Relaxed surfaces of NaHf3N4 (P63/mmc)

Miller indices refer to the conventional cell with roughly a = 3.2 Å, c = 21.9 Å. A slab's termination, or an adsorbate's site, needn't be the most stable one. Unless it was free, the lattice is the bulk crystal's, which may come from another functional.

A (0001) slab (12 Hf, 16 N and 4 Na atoms), relaxed in PBEsol:
32
Lattice="3.2054 0 0 0 5.5519 0 0 0 36.9165" pbc="T T F"
Na 1.603 4.581 7.69
N 1.603 2.809 9.321
N 0 5.527 9.254
Hf 1.603 0.947 10.196
Hf 0 3.692 10.282
N 0 1.841 11.686
N 1.603 4.645 11.711
Hf 0 0.006 12.971
Hf 1.603 2.773 12.981
N 1.603 0.928 14.26
N 0 3.7 14.261
Hf 0 1.855 15.692
Hf 1.603 4.63 15.686
N 0 0.001 16.684
N 1.603 2.778 16.687
Na 1.603 0.926 18.459
Na 0 3.702 18.458
N 0 0.002 20.23
N 1.603 2.777 20.232
Hf 0 1.854 21.23
Hf 1.603 4.631 21.224
N 1.603 0.924 22.655
N 0 3.704 22.656
Hf 1.603 2.782 23.946
Hf 0 5.549 23.936
N 0 1.869 25.205
N 1.603 4.617 25.23
Hf 1.603 0.916 26.635
Hf 0 3.723 26.721
N 0 0.033 27.596
N 1.603 2.751 27.663
Na 0 1.805 29.227

A (0001) slab (6 Hf, 8 N and 2 Na atoms), relaxed in PBEsol with the first 8 atoms held:
16
Lattice="3.2054 0 0 -1.6027 2.776 0 0 0 35.1459" pbc="T T F"
Hf 0 0 12.979
N 1.603 0.925 14.266
Hf 0 1.851 15.691
N 0 0 16.688
Na 1.603 0.925 18.458
N 0 0 20.229
Hf 0 1.851 21.225
N 1.603 0.925 22.651
Na 0 1.851 7.63
N 0 0 9.255
Hf 1.603 0.925 10.305
N 0 1.851 11.694
Hf 0 0 23.956
N 0 1.851 25.135
Hf 1.603 0.925 26.769
N 0 0 27.542
